Relaxed point defects in CaTi2Sc2Rh5 (P4/mmm)

Each is one defect in a periodic cell, named by the atoms that it adds and removes. Nearby atoms may have rearranged, and its site needn't be the most stable one. Unless it was free, the lattice is the bulk crystal's, which may come from another functional.

One Ca vacancy (Ca8Rh45Sc18Ti18), relaxed in r2SCAN:
89
Lattice="9.3744 0 0 0 9.3744 0 0 0 16.9646" pbc="T T T"
Ca 2.828 0 0
Ca 6.547 0 0
Ca 0 2.828 0
Ca 3.135 3.135 0
Ca 6.24 3.135 0
Ca 3.135 6.24 0
Ca 6.24 6.24 0
Ca 0 6.547 0
Rh 4.687 1.549 2.187
Rh 1.549 4.687 2.187
Rh 4.687 4.687 2.199
Rh 7.825 4.687 2.187
Rh 4.687 7.825 2.187
Rh 1.587 1.587 2.262
Rh 7.787 1.587 2.262
Rh 1.587 7.787 2.262
Rh 7.787 7.787 2.262
Ti 0 0 3.523
Ti 3.131 0 3.54
Ti 6.244 0 3.54
Ti 0 3.131 3.54
Ti 3.126 3.126 3.53
Ti 6.249 3.126 3.53
Ti 0 6.244 3.54
Ti 3.126 6.249 3.53
Ti 6.249 6.249 3.53
Rh 4.687 1.563 5.135
Rh 1.563 4.687 5.135
Rh 4.687 4.687 5.14
Rh 7.811 4.687 5.135
Rh 4.687 7.811 5.135
Rh 1.558 1.558 5.159
Rh 7.816 1.558 5.159
Rh 1.558 7.816 5.159
Rh 7.816 7.816 5.159
Sc 0 0 6.835
Sc 3.126 0 6.833
Sc 6.248 0 6.833
Sc 0 3.126 6.833
Sc 3.125 3.125 6.83
Sc 6.25 3.125 6.83
Sc 0 6.248 6.833
Sc 3.125 6.25 6.83
Sc 6.25 6.25 6.83
Rh 1.566 1.566 8.482
Rh 4.687 1.565 8.482
Rh 7.809 1.566 8.482
Rh 1.565 4.687 8.482
Rh 4.687 4.687 8.482
Rh 7.81 4.687 8.482
Rh 1.566 7.809 8.482
Rh 4.687 7.81 8.482
Rh 7.809 7.809 8.482
Sc 0 0 10.13
Sc 3.126 0 10.131
Sc 6.248 0 10.131
Sc 0 3.126 10.131
Sc 3.125 3.125 10.135
Sc 6.25 3.125 10.135
Sc 0 6.248 10.131
Sc 3.125 6.25 10.135
Sc 6.25 6.25 10.135
Rh 1.558 1.558 11.805
Rh 4.687 1.563 11.83
Rh 7.816 1.558 11.805
Rh 1.563 4.687 11.83
Rh 4.687 4.687 11.825
Rh 7.811 4.687 11.83
Rh 1.558 7.816 11.805
Rh 4.687 7.811 11.83
Rh 7.816 7.816 11.805
Ti 0 0 13.442
Ti 3.131 0 13.424
Ti 6.244 0 13.424
Ti 0 3.131 13.424
Ti 3.126 3.126 13.435
Ti 6.249 3.126 13.435
Ti 0 6.244 13.424
Ti 3.126 6.249 13.435
Ti 6.249 6.249 13.435
Rh 1.587 1.587 14.703
Rh 7.787 1.587 14.703
Rh 1.587 7.787 14.703
Rh 7.787 7.787 14.703
Rh 4.687 1.549 14.778
Rh 1.549 4.687 14.778
Rh 4.687 4.687 14.766
Rh 7.825 4.687 14.778
Rh 4.687 7.825 14.778

One Sc vacancy (Ca9Rh45Sc17Ti18), relaxed in r2SCAN:
89
Lattice="9.3744 0 0 0 9.3744 0 0 0 16.9646" pbc="T T T"
Ca 0 0 0.018
Ca 3.127 0 0.004
Ca 6.248 0 0.004
Ca 0 3.127 0.004
Ca 3.126 3.126 0.014
Ca 6.249 3.126 0.014
Ca 0 6.248 0.004
Ca 3.126 6.249 0.014
Ca 6.249 6.249 0.014
Rh 1.553 1.553 2.212
Rh 4.687 1.562 2.239
Rh 7.822 1.553 2.212
Rh 1.562 4.687 2.239
Rh 4.687 4.687 2.239
Rh 7.813 4.687 2.239
Rh 1.553 7.822 2.212
Rh 4.687 7.813 2.239
Rh 7.822 7.822 2.212
Ti 0 0 3.628
Ti 3.121 0 3.558
Ti 6.254 0 3.558
Ti 0 3.121 3.558
Ti 3.114 3.114 3.569
Ti 6.26 3.114 3.569
Ti 0 6.254 3.558
Ti 3.114 6.26 3.569
Ti 6.26 6.26 3.569
Rh 1.573 1.573 5.117
Rh 7.802 1.573 5.117
Rh 1.573 7.802 5.117
Rh 7.802 7.802 5.117
Rh 4.687 1.541 5.18
Rh 1.541 4.687 5.18
Rh 4.687 4.687 5.167
Rh 7.834 4.687 5.18
Rh 4.687 7.834 5.18
Sc 2.987 0 6.838
Sc 6.388 0 6.838
Sc 0 2.987 6.838
Sc 3.117 3.117 6.837
Sc 6.258 3.117 6.837
Sc 3.117 6.258 6.837
Sc 6.258 6.258 6.837
Sc 0 6.388 6.838
Rh 4.687 1.543 8.448
Rh 1.543 4.687 8.448
Rh 7.831 4.687 8.448
Rh 4.687 7.831 8.448
Rh 1.57 1.57 8.518
Rh 7.804 1.57 8.518
Rh 4.687 4.687 8.464
Rh 1.57 7.804 8.518
Rh 7.804 7.804 8.518
Sc 0 0 10.045
Sc 3.124 0 10.114
Sc 6.25 0 10.114
Sc 0 3.124 10.114
Sc 3.121 3.121 10.103
Sc 6.254 3.121 10.103
Sc 0 6.25 10.114
Sc 3.121 6.254 10.103
Sc 6.254 6.254 10.103
Rh 1.557 1.557 11.807
Rh 4.687 1.562 11.804
Rh 7.818 1.557 11.807
Rh 1.562 4.687 11.804
Rh 4.687 4.687 11.802
Rh 7.812 4.687 11.804
Rh 1.557 7.818 11.807
Rh 4.687 7.812 11.804
Rh 7.818 7.818 11.807
Ti 0 0 13.402
Ti 3.123 0 13.413
Ti 6.251 0 13.413
Ti 0 3.123 13.413
Ti 3.124 3.124 13.41
Ti 6.25 3.124 13.41
Ti 0 6.251 13.413
Ti 3.124 6.25 13.41
Ti 6.25 6.25 13.41
Rh 1.562 1.562 14.741
Rh 4.687 1.563 14.737
Rh 7.812 1.562 14.741
Rh 1.563 4.687 14.737
Rh 4.687 4.687 14.738
Rh 7.811 4.687 14.737
Rh 1.562 7.812 14.741
Rh 4.687 7.811 14.737
Rh 7.812 7.812 14.741

One Ti vacancy (Ca9Rh45Sc18Ti17), relaxed in r2SCAN:
89
Lattice="9.3744 0 0 0 9.3744 0 0 0 16.9646" pbc="T T T"
Ca 3.123 0 0.027
Ca 6.251 0 0.027
Ca 0 3.123 0.027
Ca 3.119 3.119 0.036
Ca 6.255 3.119 0.036
Ca 0 6.251 0.027
Ca 3.119 6.255 0.036
Ca 6.255 6.255 0.036
Ca 0 0 0.069
Rh 4.687 1.536 2.229
Rh 1.558 1.558 2.229
Rh 7.817 1.558 2.229
Rh 1.536 4.687 2.229
Rh 4.687 4.687 2.203
Rh 7.838 4.687 2.229
Rh 1.558 7.817 2.229
Rh 4.687 7.838 2.229
Rh 7.817 7.817 2.229
Ti 3.105 3.105 3.506
Ti 6.269 3.105 3.506
Ti 3.105 6.269 3.506
Ti 6.269 6.269 3.506
Ti 3.036 0 3.555
Ti 6.338 0 3.555
Ti 0 3.036 3.555
Ti 0 6.338 3.555
Rh 4.687 1.553 5.128
Rh 1.553 4.687 5.128
Rh 4.687 4.687 5.112
Rh 7.821 4.687 5.128
Rh 4.687 7.821 5.128
Rh 1.584 1.584 5.16
Rh 7.791 1.584 5.16
Rh 1.584 7.791 5.16
Rh 7.791 7.791 5.16
Sc 0 0 6.736
Sc 3.123 0 6.819
Sc 6.251 0 6.819
Sc 0 3.123 6.819
Sc 3.121 3.121 6.794
Sc 6.253 3.121 6.794
Sc 0 6.251 6.819
Sc 3.121 6.253 6.794
Sc 6.253 6.253 6.794
Rh 1.557 1.557 8.471
Rh 4.687 1.562 8.474
Rh 7.818 1.557 8.471
Rh 1.562 4.687 8.474
Rh 4.687 4.687 8.474
Rh 7.812 4.687 8.474
Rh 1.557 7.818 8.471
Rh 4.687 7.812 8.474
Rh 7.818 7.818 8.471
Sc 0 0 10.109
Sc 3.123 0 10.124
Sc 6.252 0 10.124
Sc 0 3.123 10.124
Sc 3.125 3.125 10.116
Sc 6.25 3.125 10.116
Sc 3.125 6.25 10.116
Sc 6.25 6.25 10.116
Sc 0 6.252 10.124
Rh 1.563 1.563 11.825
Rh 4.687 1.563 11.822
Rh 7.812 1.563 11.825
Rh 1.563 4.687 11.822
Rh 4.687 4.687 11.824
Rh 7.812 4.687 11.822
Rh 1.563 7.812 11.825
Rh 4.687 7.812 11.822
Rh 7.812 7.812 11.825
Ti 0 0 13.434
Ti 3.123 0 13.432
Ti 6.252 0 13.432
Ti 0 3.123 13.432
Ti 3.124 3.124 13.433
Ti 6.25 3.124 13.433
Ti 0 6.252 13.432
Ti 3.124 6.25 13.433
Ti 6.25 6.25 13.433
Rh 1.561 1.561 14.765
Rh 4.687 1.561 14.76
Rh 7.814 1.561 14.765
Rh 1.561 4.687 14.76
Rh 4.687 4.687 14.763
Rh 7.813 4.687 14.76
Rh 1.561 7.814 14.765
Rh 4.687 7.813 14.76
Rh 7.814 7.814 14.765

One Rh vacancy (Ca9Rh44Sc18Ti18), relaxed in r2SCAN:
89
Lattice="9.3744 0 0 0 9.3744 0 0 0 16.9646" pbc="T T T"
Ca 6.25 0 0.006
Ca 6.25 3.124 0.006
Ca 0 6.25 0.006
Ca 3.124 6.25 0.006
Ca 6.25 6.25 0.002
Rh 4.686 1.562 2.242
Rh 7.813 1.562 2.242
Rh 1.562 4.686 2.242
Rh 4.682 4.682 2.212
Rh 7.817 4.682 2.212
Rh 1.562 7.813 2.242
Rh 4.682 7.817 2.212
Rh 7.817 7.817 2.212
Ti 0.024 0.024 3.521
Ti 3.101 0.024 3.521
Ti 0.024 3.101 3.521
Ti 3.101 3.101 3.521
Ti 6.25 3.129 3.546
Ti 3.129 6.25 3.546
Ti 6.25 6.25 3.521
Ti 9.371 6.25 3.546
Ti 6.25 9.371 3.546
Rh 1.562 1.562 5.044
Rh 4.679 4.679 5.13
Rh 7.82 4.679 5.13
Rh 4.679 7.82 5.13
Rh 7.82 7.82 5.13
Rh 4.69 1.562 5.155
Rh 7.809 1.562 5.155
Rh 1.562 4.69 5.155
Rh 1.562 7.809 5.155
Sc 0 0 6.825
Sc 3.124 0 6.825
Sc 6.25 0 6.831
Sc 0 3.124 6.825
Sc 3.124 3.124 6.825
Sc 6.25 3.125 6.831
Sc 0 6.25 6.831
Sc 3.125 6.25 6.831
Sc 6.25 6.25 6.822
Rh 1.562 1.562 8.479
Rh 4.686 1.562 8.478
Rh 7.813 1.562 8.478
Rh 1.562 4.686 8.478
Rh 4.687 4.687 8.475
Rh 7.812 4.687 8.475
Rh 1.562 7.813 8.478
Rh 4.687 7.812 8.475
Rh 7.812 7.812 8.475
Sc 6.25 0 10.128
Sc 3.126 3.126 10.128
Sc 6.25 3.125 10.128
Sc 9.373 3.126 10.128
Sc 0 6.25 10.128
Sc 3.125 6.25 10.128
Sc 6.25 6.25 10.127
Sc 3.126 9.373 10.128
Sc 9.373 9.373 10.128
Rh 1.562 1.562 11.821
Rh 4.687 1.562 11.815
Rh 7.812 1.562 11.815
Rh 1.562 4.687 11.815
Rh 4.688 4.688 11.818
Rh 7.812 4.688 11.818
Rh 1.562 7.812 11.815
Rh 4.688 7.812 11.818
Rh 7.812 7.812 11.818
Ti 0.003 0.003 13.427
Ti 3.122 0.003 13.427
Ti 6.25 0.001 13.424
Ti 0.003 3.122 13.427
Ti 3.122 3.122 13.427
Ti 6.25 3.124 13.424
Ti 0.001 6.25 13.424
Ti 3.124 6.25 13.424
Ti 6.25 6.25 13.426
Rh 4.687 1.562 14.747
Rh 7.813 1.562 14.747
Rh 1.562 4.687 14.747
Rh 1.562 7.813 14.747
Rh 1.562 1.562 14.775
Rh 4.686 4.686 14.751
Rh 7.814 4.686 14.751
Rh 4.686 7.814 14.751
Rh 7.814 7.814 14.751
Ca 3.132 3.132 16.96
Ca 9.367 3.132 16.96
Ca 3.132 9.367 16.96
Ca 9.367 9.367 16.96
